Relaxed structures from a DFT study of C on Si's site near the interface of nitrided SiO2 on 4H-SiC(11-20)

They can include metastable forms and reference structures, such as a clean host or a free molecule. Learned potentials proposed many of the starting structures, and made any amorphous part.

A periodic cell (C69H4N12O60Si106, charge +4), relaxed in r2SCAN:
251
Lattice="10.6618 0 0 0 10.0772 0 0.2082 1.0451 27.3764" pbc="T T T"
C 2.717 2.093 0.541
Si 2.624 0.109 0.572
Si 0.956 2.868 0.579
Si 10.047 5.482 0.61
Si 8.039 0.412 0.676
Si 6.277 2.861 0.724
Si 4.604 5.29 0.725
Si 6.242 7.826 0.673
C 6.318 9.701 0.679
N 0.909 4.632 0.813
N 7.861 2.161 0.889
N 6.225 4.61 0.874
N 4.664 7.041 0.887
C 1.009 7.838 0.88
N 1.03 9.39 0.923
N 10.263 7.233 0.964
Si 0.088 0.194 2.147
C 0.068 2.1 2.093
Si 8.933 2.798 2.122
C 8.991 4.704 2.076
Si 1.824 5.297 2.14
Si 7.199 5.301 2.144
C 1.823 7.217 2.135
C 7.263 7.182 2.123
Si 3.658 7.767 2.146
C 3.628 9.658 2.123
C 8.968 9.715 2.146
Si 5.393 0.28 2.159
C 5.359 2.158 2.219
Si 3.576 2.746 2.156
C 3.596 4.655 2.194
Si 9.063 7.837 2.152
Si 2.738 0.225 3.69
Si 8.084 0.269 3.706
C 2.714 2.12 3.708
C 8.083 2.171 3.722
Si 0.928 2.754 3.683
Si 6.278 2.784 3.728
C 0.957 4.651 3.716
C 6.311 4.673 3.729
Si 4.504 5.28 3.725
Si 9.833 5.298 3.69
C 4.521 7.177 3.732
Si 0.969 7.809 3.735
Si 6.327 7.809 3.689
C 0.954 9.69 3.749
C 6.294 9.7 3.705
C 9.848 7.194 3.754
Si 5.411 0.25 5.25
Si 0.069 0.253 5.271
C 0.064 2.143 5.256
C 5.399 2.142 5.269
Si 3.608 2.759 5.254
Si 8.943 2.778 5.267
C 3.626 4.645 5.271
C 8.959 4.662 5.254
Si 1.836 5.274 5.258
Si 7.171 5.295 5.264
C 1.859 7.169 5.267
C 7.179 7.186 5.258
Si 3.639 7.805 5.264
Si 8.957 7.816 5.272
C 3.627 9.69 5.256
C 8.949 9.701 5.266
C 2.729 2.137 6.808
C 8.062 2.146 6.816
Si 0.945 2.767 6.804
Si 6.277 2.772 6.808
C 0.956 4.651 6.81
C 6.291 4.657 6.812
Si 4.503 5.283 6.811
Si 9.835 5.289 6.802
C 4.513 7.176 6.817
C 9.844 7.18 6.813
Si 0.962 7.805 6.807
Si 6.292 7.811 6.799
C 0.956 9.69 6.821
C 6.285 9.695 6.801
Si 2.735 10.324 6.804
Si 8.065 10.333 6.807
C 5.393 2.142 8.344
C 1.847 7.175 8.346
C 7.178 7.179 8.338
Si 5.399 10.328 8.343
C 0.063 2.138 8.352
Si 3.609 2.767 8.359
Si 8.941 2.768 8.363
C 3.62 4.652 8.351
C 8.953 4.652 8.35
Si 1.834 5.282 8.353
Si 7.168 5.289 8.352
Si 3.626 7.807 8.36
Si 8.956 7.808 8.354
C 3.618 9.692 8.355
C 8.952 9.692 8.351
Si 0.07 10.324 8.369
C 2.724 2.138 9.908
C 8.055 2.14 9.907
Si 0.936 2.761 9.908
Si 6.269 2.77 9.891
C 0.951 4.646 9.893
C 6.287 4.655 9.892
Si 4.5 5.285 9.898
Si 9.825 5.279 9.902
C 4.515 7.179 9.902
C 9.845 7.172 9.885
Si 0.965 7.803 9.898
Si 6.298 7.808 9.886
C 0.954 9.688 9.922
C 6.285 9.692 9.875
Si 2.736 10.322 9.913
Si 8.067 10.326 9.902
C 5.391 2.149 11.419
C 10.717 2.132 11.445
C 8.939 4.642 11.45
C 3.627 4.657 11.432
Si 1.831 5.271 11.443
Si 7.151 5.286 11.449
C 1.855 7.173 11.416
C 7.186 7.179 11.414
Si 8.976 7.805 11.44
C 8.953 9.691 11.437
Si 5.412 10.328 11.423
Si 3.593 2.769 11.47
Si 8.922 2.75 11.475
Si 3.645 7.804 11.464
C 3.616 9.697 11.46
Si 10.733 10.316 11.494
C 2.68 2.149 13.041
C 8.031 2.127 13.046
Si 0.894 2.724 13.037
Si 6.251 2.774 12.997
C 0.944 4.627 12.988
C 6.274 4.661 13.018
Si 4.484 5.294 13.014
Si 9.837 5.281 12.987
C 4.558 7.173 13.018
C 9.896 7.17 12.959
Si 1.007 7.8 13.001
Si 6.331 7.802 12.994
C 6.303 9.691 12.95
Si 2.722 10.344 13.028
Si 8.078 10.306 13.03
C 0.956 9.681 13.085
N 2.031 7.107 14.236
N 10.579 2.003 14.332
N 5.226 2.137 14.257
N 3.487 4.623 14.306
N 7.338 7.133 14.274
N 9.033 9.573 14.337
Si 1.881 5.377 14.449
Si 5.368 10.452 14.405
Si 3.647 2.871 14.517
Si 7.236 5.37 14.504
Si 3.606 7.825 14.515
Si 8.941 7.814 14.482
C 3.661 9.69 14.495
Si 8.996 2.768 14.573
C 9.002 4.668 14.563
Si 10.624 10.333 14.618
H 3.172 10.04 15.416
O 6.386 10.086 15.58
O 0.914 5.157 15.743
H 8.404 2.244 15.819
O 6.435 4.916 15.815
O 9.661 7.108 15.76
O 4.209 7.294 15.902
O 3.121 2.513 16.01
Si 9.975 5.494 15.972
O 0.459 9.863 16.096
O 4.135 4.65 17.115
Si 6.399 9.999 17.187
Si 5.717 5.02 17.264
O 9.494 5.039 17.428
Si 3.306 3.302 17.462
Si 4.631 7.575 17.456
O 5.125 9.105 17.598
O 7.781 9.331 17.606
O 6.381 1.413 17.738
O 5.83 6.541 17.776
Si 0.534 9.951 17.762
O 0.362 1.435 18.084
O 1.866 3.554 18.107
O 6.387 3.966 18.268
O 1.962 9.433 18.306
O 3.384 7.307 18.431
O 4.196 2.475 18.53
O 10.075 9.119 18.586
Si 5.807 2.528 18.739
Si 0.89 2.63 19.027
Si 9.813 4.99 19.031
Si 8.522 9.26 19.046
O 0.38 6.005 19.331
O 10.256 3.495 19.441
Si 2.731 8.46 19.368
O 7.871 7.992 19.795
O 8.554 5.459 19.939
O 8.256 10.561 19.982
O 3.971 9.192 20.094
O 6.275 2.258 20.235
O 1.719 2.078 20.29
O 1.755 7.858 20.506
Si 0.625 6.743 20.761
Si 8.389 6.844 20.797
Si 7.179 1.155 21.005
O 9.865 7.355 21.262
Si 4.548 9.736 21.5
O 6.142 10.074 21.503
O 3.77 1.044 21.746
Si 2.334 1.754 21.735
O 1.014 5.655 21.906
O 7.402 6.654 22.06
O 7.987 1.95 22.169
O 1.26 10.878 22.505
O 2.582 3.097 22.612
O 9.611 4.111 22.643
O 4.184 8.624 22.63
Si 8.248 3.293 23.046
O 6.928 4.239 22.957
Si 10.805 5.107 23.158
Si 6.775 5.815 23.309
O 5.244 6.325 23.614
Si 4.803 7.877 23.914
O 10.188 6.341 23.981
Si 0.973 10.773 24.085
Si 2.265 3.318 24.172
O 6.212 8.598 24.184
O 1.128 4.444 24.257
O 10.057 10.797 24.342
O 8.499 2.843 24.602
O 7.656 6.011 24.681
O 1.651 9.464 24.734
O 1.669 1.963 24.835
O 8.838 8.308 24.89
Si 9.069 6.716 25.045
O 3.56 3.715 25.062
O 7.51 10.563 25.064
Si 8.851 1.378 25.157
O 3.816 8.119 25.219
Si 7.396 8.968 25.164
Si 2.705 9.099 25.881
Si 4.041 3.967 26.559
O 9.534 6.306 26.568
O 7.03 8.389 26.643
O 3.37 10.428 26.624
H 0.4 3.611 26.736
O 9.204 1.332 26.754
O 5.596 3.462 26.802
O 4.106 5.592 26.836
O 1.82 8.397 27.105
H 6.007 11.077 27.146

A periodic cell (C69H4N12O60Si106, charge -1, net moment 1 μB), relaxed in r2SCAN:
251
Lattice="10.6618 0 0 0 10.0772 0 0.2082 1.0451 27.3764" pbc="T T T"
Si 2.727 0.221 0.625
C 2.749 2.172 0.566
Si 0.957 2.908 0.622
Si 8.045 0.402 0.73
Si 9.903 5.434 0.651
Si 6.219 7.824 0.74
C 6.331 9.699 0.71
Si 6.285 2.874 0.778
N 0.862 4.66 0.811
Si 4.6 5.319 0.777
N 9.776 7.065 0.833
N 7.86 2.151 0.904
N 6.218 4.625 0.897
N 4.629 7.069 0.91
C 1.485 8.101 0.929
N 1.166 9.515 0.91
Si 0.108 0.186 2.144
C 0.065 2.102 2.101
C 8.932 4.631 2.13
Si 1.788 5.348 2.119
C 1.863 7.285 2.143
Si 8.985 7.763 2.107
C 8.982 9.695 2.15
Si 5.418 0.288 2.212
C 5.361 2.175 2.243
Si 3.593 2.787 2.199
Si 8.924 2.768 2.17
C 3.57 4.691 2.207
Si 7.182 5.296 2.2
C 7.177 7.182 2.196
Si 3.673 7.792 2.218
C 3.68 9.693 2.154
Si 2.737 0.24 3.706
Si 8.095 0.245 3.723
C 2.706 2.14 3.721
Si 0.93 2.771 3.686
C 0.944 4.679 3.708
Si 9.82 5.298 3.691
C 9.825 7.196 3.738
Si 0.935 7.819 3.719
Si 6.3 7.808 3.74
C 0.953 9.703 3.743
C 6.309 9.704 3.741
C 8.073 2.145 3.751
Si 6.286 2.782 3.759
C 6.283 4.671 3.762
Si 4.494 5.296 3.752
C 4.52 7.191 3.783
Si 0.07 0.256 5.268
Si 5.406 0.252 5.268
C 5.387 2.147 5.287
C 0.061 2.154 5.259
Si 3.607 2.767 5.265
Si 8.946 2.775 5.273
C 3.604 4.655 5.284
C 8.944 4.663 5.265
Si 1.825 5.288 5.253
Si 7.169 5.296 5.281
C 1.839 7.185 5.259
C 7.18 7.189 5.286
Si 3.616 7.812 5.283
Si 8.957 7.808 5.266
C 3.623 9.702 5.268
C 8.96 9.697 5.279
C 2.722 2.146 6.817
C 8.055 2.148 6.824
Si 0.945 2.772 6.799
Si 6.277 2.772 6.815
C 0.945 4.659 6.809
C 6.277 4.661 6.826
Si 4.498 5.289 6.814
Si 9.832 5.291 6.8
C 4.505 7.186 6.828
C 9.839 7.184 6.818
Si 0.952 7.807 6.797
Si 6.284 7.809 6.808
C 0.955 9.698 6.821
C 6.285 9.698 6.815
Si 2.729 10.329 6.807
Si 8.064 10.329 6.807
Si 1.832 5.288 8.342
C 1.842 7.183 8.343
C 7.174 7.184 8.35
Si 8.952 7.806 8.345
Si 5.394 10.329 8.342
C 5.385 2.147 8.354
C 10.719 2.143 8.35
Si 3.608 2.769 8.355
Si 8.941 2.768 8.356
C 3.609 4.658 8.358
C 8.943 4.656 8.353
Si 7.167 5.291 8.351
Si 3.618 7.809 8.356
C 3.615 9.699 8.359
C 8.95 9.696 8.357
Si 0.065 10.326 8.358
C 2.716 2.143 9.909
C 8.047 2.143 9.906
Si 0.936 2.761 9.891
Si 6.27 2.771 9.884
C 0.942 4.651 9.889
C 6.276 4.659 9.896
Si 4.5 5.289 9.888
Si 9.826 5.282 9.888
C 4.513 7.186 9.902
C 9.842 7.178 9.886
Si 0.959 7.802 9.878
Si 6.291 7.808 9.879
C 0.952 9.692 9.919
C 6.283 9.696 9.88
Si 2.728 10.324 9.9
Si 8.062 10.325 9.89
C 10.708 2.135 11.437
C 5.385 2.154 11.422
Si 3.595 2.771 11.448
C 8.927 4.646 11.442
C 3.621 4.663 11.432
Si 1.835 5.273 11.418
Si 7.153 5.291 11.431
C 1.852 7.181 11.409
C 7.181 7.188 11.415
Si 3.634 7.805 11.441
Si 8.969 7.805 11.418
C 8.944 9.697 11.44
Si 5.403 10.329 11.407
Si 8.923 2.752 11.454
C 3.615 9.702 11.453
Si 10.722 10.314 11.467
C 2.668 2.148 13.036
C 8.022 2.13 13.038
Si 0.893 2.725 13.003
Si 6.252 2.774 12.977
C 0.932 4.63 12.972
C 6.267 4.664 13.015
Si 4.482 5.293 12.991
Si 9.845 5.287 12.951
C 4.556 7.176 13.013
C 9.89 7.175 12.955
Si 0.998 7.792 12.965
Si 6.322 7.801 12.97
C 6.297 9.697 12.95
Si 2.708 10.34 12.999
Si 8.075 10.302 13.005
C 0.954 9.681 13.076
N 2.014 7.108 14.236
N 10.578 2.007 14.324
N 5.225 2.144 14.261
N 3.493 4.629 14.312
N 7.324 7.141 14.276
N 9.013 9.582 14.35
Si 1.881 5.373 14.405
Si 8.939 7.819 14.433
Si 5.348 10.456 14.367
Si 8.993 2.767 14.532
Si 3.641 2.876 14.466
C 8.997 4.671 14.541
Si 7.239 5.381 14.463
Si 3.59 7.823 14.474
C 3.651 9.689 14.479
Si 10.604 10.331 14.563
H 3.141 10.045 15.384
O 6.34 10.099 15.582
O 0.918 5.155 15.728
O 9.644 7.111 15.747
H 8.415 2.274 15.802
O 6.456 4.93 15.809
Si 9.976 5.498 15.912
O 4.179 7.32 15.905
O 3.13 2.523 15.995
O 0.447 9.897 16.086
O 4.143 4.669 17.134
Si 5.727 5.037 17.228
Si 6.39 10.002 17.163
Si 3.321 3.307 17.419
O 9.525 5.045 17.401
Si 4.627 7.587 17.432
O 5.131 9.109 17.636
O 7.771 9.324 17.587
Si 0.531 9.961 17.721
O 6.41 1.402 17.764
O 5.826 6.552 17.772
O 0.385 1.431 18.136
O 1.897 3.556 18.112
O 6.393 3.984 18.25
O 1.952 9.427 18.286
O 4.212 2.479 18.502
O 3.408 7.32 18.457
O 10.075 9.13 18.567
Si 5.82 2.545 18.712
Si 0.928 2.644 19.04
Si 9.85 5.009 18.984
Si 8.521 9.266 19.012
O 0.411 6.031 19.306
O 10.297 3.524 19.44
Si 2.734 8.483 19.356
O 7.875 8.006 19.787
O 8.592 5.478 19.901
O 8.263 10.574 19.944
O 3.94 9.256 20.093
O 6.29 2.298 20.218
O 1.758 2.128 20.322
O 1.766 7.878 20.504
Si 0.634 6.76 20.742
Si 8.404 6.848 20.773
Si 7.196 1.181 20.967
O 9.877 7.384 21.224
Si 4.559 9.764 21.496
O 6.15 10.106 21.451
O 3.786 1.067 21.785
Si 2.356 1.801 21.78
O 1.006 5.669 21.882
O 7.421 6.622 22.022
O 8.023 1.953 22.122
O 1.266 0.866 22.533
O 2.634 3.139 22.647
O 9.652 4.084 22.629
O 4.269 8.624 22.602
O 6.967 4.222 22.925
Si 8.286 3.272 23.043
Si 10.808 5.125 23.157
Si 6.803 5.801 23.3
O 5.27 6.328 23.57
O 10.135 6.346 23.931
Si 4.91 7.903 23.905
O 6.37 8.539 24.095
Si 1.032 10.806 24.136
Si 2.304 3.383 24.218
O 1.17 4.517 24.237
O 10.12 10.754 24.398
O 8.537 2.786 24.569
O 7.663 5.972 24.661
O 1.846 9.549 24.703
O 1.662 2.042 24.846
O 8.876 8.225 25.038
O 7.571 10.508 25.034
O 3.589 3.776 25.093
Si 9.087 6.623 25.125
Si 8.89 1.338 25.2
O 3.977 8.239 25.2
Si 7.438 8.918 25.228
Si 2.883 9.233 25.91
O 9.548 6.006 26.533
Si 4.058 4.027 26.623
O 6.901 8.39 26.644
O 3.499 10.595 26.608
O 9.201 1.345 26.773
O 5.61 3.5 26.82
H 0.455 3.601 26.755
O 4.135 5.657 26.831
O 2.005 8.542 27.102
H 5.993 11.089 27.2

A periodic cell (C69H4N12O60Si106, charge -1, net moment 1 μB), relaxed in r2SCAN:
251
Lattice="10.6618 0 0 0 10.0772 0 0.2082 1.0451 27.3764" pbc="T T T"
Si 2.602 0.097 0.642
C 2.715 2.09 0.566
Si 0.96 2.87 0.633
Si 8.03 0.406 0.728
Si 10.05 5.475 0.664
Si 6.229 7.823 0.72
C 6.315 9.697 0.696
Si 6.277 2.851 0.775
N 0.915 4.635 0.815
Si 4.607 5.279 0.767
N 7.869 2.158 0.899
N 6.232 4.605 0.878
N 4.652 7.036 0.883
C 0.999 7.814 0.92
N 1.008 9.381 0.908
N 10.247 7.226 0.956
C 0.063 2.097 2.111
C 8.98 4.701 2.084
C 1.821 7.214 2.128
C 7.265 7.177 2.125
C 3.634 9.656 2.133
Si 0.096 0.183 2.167
Si 5.385 0.267 2.195
C 5.356 2.152 2.238
Si 3.584 2.742 2.199
Si 8.944 2.791 2.159
C 3.592 4.65 2.205
Si 1.829 5.291 2.168
Si 7.202 5.293 2.171
Si 3.65 7.762 2.177
Si 9.061 7.825 2.171
C 8.972 9.71 2.153
Si 2.729 0.218 3.711
Si 8.083 0.262 3.73
C 2.708 2.119 3.729
C 8.082 2.166 3.735
Si 0.93 2.752 3.707
C 0.954 4.653 3.72
C 6.308 4.671 3.736
Si 4.509 5.278 3.745
Si 9.841 5.291 3.712
C 4.522 7.174 3.734
Si 0.966 7.809 3.748
Si 6.32 7.806 3.707
C 0.951 9.692 3.75
C 6.301 9.698 3.717
Si 6.289 2.777 3.755
C 9.847 7.193 3.754
Si 0.072 0.245 5.28
Si 5.412 0.245 5.264
C 0.064 2.141 5.27
C 5.399 2.14 5.281
Si 3.618 2.755 5.273
Si 8.954 2.773 5.278
C 3.624 4.643 5.276
C 8.956 4.66 5.26
Si 1.847 5.277 5.26
Si 7.182 5.291 5.275
C 1.864 7.171 5.261
C 7.185 7.185 5.258
Si 3.638 7.801 5.269
Si 8.963 7.812 5.278
C 3.631 9.69 5.259
C 8.957 9.7 5.27
C 2.731 2.138 6.817
C 8.063 2.145 6.824
Si 0.956 2.763 6.81
Si 6.284 2.768 6.816
C 0.96 4.652 6.807
C 6.291 4.656 6.815
Si 4.513 5.279 6.813
Si 9.846 5.289 6.802
C 4.518 7.176 6.81
C 9.85 7.18 6.809
Si 0.963 7.804 6.799
Si 6.292 7.808 6.801
C 0.963 9.691 6.821
C 6.292 9.694 6.804
Si 2.736 10.323 6.811
Si 8.067 10.328 6.809
C 8.957 4.652 8.348
Si 1.847 5.283 8.345
Si 7.183 5.289 8.345
C 1.854 7.178 8.335
C 7.187 7.18 8.333
Si 3.633 7.805 8.348
Si 8.964 7.803 8.341
Si 5.403 10.32 8.339
C 0.067 2.138 8.354
C 5.395 2.14 8.353
Si 3.619 2.764 8.357
Si 8.954 2.764 8.362
C 3.623 4.652 8.353
C 3.626 9.693 8.351
C 8.961 9.693 8.35
Si 0.078 10.321 8.363
C 2.726 2.138 9.911
C 8.057 2.139 9.906
Si 0.945 2.758 9.895
Si 6.282 2.766 9.885
C 0.955 4.647 9.888
C 6.29 4.655 9.889
Si 4.514 5.286 9.884
Si 9.841 5.277 9.887
C 4.525 7.18 9.891
C 9.855 7.173 9.876
Si 0.971 7.8 9.875
Si 6.3 7.806 9.867
C 0.964 9.688 9.917
C 6.296 9.693 9.874
Si 2.737 10.319 9.896
Si 8.072 10.324 9.89
C 10.718 2.13 11.439
C 5.396 2.15 11.422
Si 3.608 2.767 11.449
C 8.94 4.643 11.44
C 3.636 4.659 11.429
Si 1.849 5.271 11.415
Si 7.167 5.288 11.427
C 1.865 7.177 11.403
C 7.193 7.186 11.404
Si 3.646 7.802 11.431
Si 8.983 7.803 11.411
C 3.629 9.699 11.448
C 8.957 9.694 11.435
Si 5.418 10.326 11.404
Si 8.934 2.75 11.453
Si 10.734 10.307 11.465
Si 9.857 5.284 12.948
C 9.902 7.171 12.949
C 6.31 9.693 12.949
C 2.679 2.145 13.036
C 8.033 2.126 13.039
Si 0.904 2.721 13.004
Si 6.263 2.772 12.976
C 0.945 4.626 12.971
C 6.28 4.662 13.015
Si 4.495 5.289 12.987
C 4.568 7.173 13.005
Si 1.009 7.79 12.956
Si 6.335 7.799 12.962
Si 2.722 10.337 12.994
Si 8.087 10.299 12.999
C 0.968 9.678 13.077
N 2.026 7.106 14.23
N 10.59 2.004 14.327
N 5.237 2.142 14.264
N 3.505 4.627 14.311
N 7.336 7.138 14.27
N 9.026 9.579 14.347
Si 1.892 5.371 14.402
Si 8.951 7.817 14.424
Si 5.361 10.453 14.363
Si 9.004 2.763 14.531
Si 3.652 2.874 14.462
C 9.009 4.667 14.544
Si 7.25 5.38 14.461
Si 3.602 7.82 14.464
C 3.665 9.685 14.475
Si 10.615 10.327 14.561
H 3.153 10.04 15.38
O 6.349 10.101 15.588
O 0.929 5.157 15.73
O 9.655 7.112 15.742
H 8.425 2.27 15.802
O 6.469 4.935 15.815
Si 9.987 5.501 15.909
O 4.185 7.317 15.902
O 3.132 2.525 15.993
O 0.45 9.892 16.093
O 4.144 4.671 17.134
Si 5.729 5.04 17.228
Si 6.385 10.006 17.166
Si 3.317 3.311 17.414
O 9.535 5.066 17.409
Si 4.624 7.587 17.428
O 5.127 9.11 17.637
O 7.764 9.335 17.61
Si 0.525 9.969 17.724
O 6.401 1.404 17.777
O 5.821 6.553 17.78
O 0.374 1.443 18.127
O 1.893 3.562 18.115
O 6.387 3.986 18.259
O 1.943 9.44 18.308
O 4.199 2.484 18.507
O 3.4 7.327 18.454
O 10.069 9.151 18.589
Si 5.806 2.549 18.717
Si 0.917 2.651 19.032
Si 9.845 5.02 18.992
Si 8.515 9.285 19.031
O 0.411 6.031 19.334
O 10.289 3.532 19.445
Si 2.731 8.485 19.36
O 7.879 8.023 19.811
O 8.589 5.491 19.918
O 8.246 10.585 19.977
O 3.944 9.251 20.103
O 6.263 2.298 20.231
O 1.733 2.122 20.322
O 1.772 7.877 20.517
Si 0.638 6.763 20.764
Si 8.406 6.862 20.79
Si 7.17 1.192 20.99
O 9.88 7.383 21.255
Si 4.539 9.763 21.512
O 6.131 10.114 21.494
O 3.764 1.068 21.79
Si 2.328 1.788 21.776
O 1.012 5.68 21.917
O 7.418 6.657 22.047
O 7.99 1.986 22.145
O 1.248 10.913 22.529
O 4.205 8.629 22.618
O 2.589 3.126 22.652
O 9.622 4.128 22.65
O 6.94 4.263 22.949
Si 8.256 3.31 23.056
Si 10.805 5.136 23.182
Si 6.789 5.84 23.319
O 5.252 6.346 23.594
Si 4.807 7.897 23.933
O 10.168 6.37 23.977
Si 0.97 10.791 24.123
Si 2.275 3.349 24.226
O 6.23 8.598 24.168
O 1.141 4.485 24.264
O 10.05 10.817 24.348
O 8.497 2.845 24.594
O 7.669 6.023 24.677
O 1.677 9.488 24.73
O 1.645 1.997 24.847
O 8.826 8.317 24.904
O 7.503 10.571 25.007
O 3.568 3.727 25.098
Si 9.078 6.731 25.096
Si 8.838 1.381 25.186
O 3.808 8.148 25.201
Si 7.385 8.982 25.196
Si 2.697 9.116 25.934
Si 4.04 3.962 26.631
O 9.552 6.294 26.576
O 6.995 8.409 26.645
O 3.355 10.448 26.637
O 9.166 1.322 26.758
O 5.602 3.46 26.821
H 0.42 3.614 26.772
O 4.121 5.595 26.842
O 1.807 8.38 27.093
H 5.983 11.087 27.183
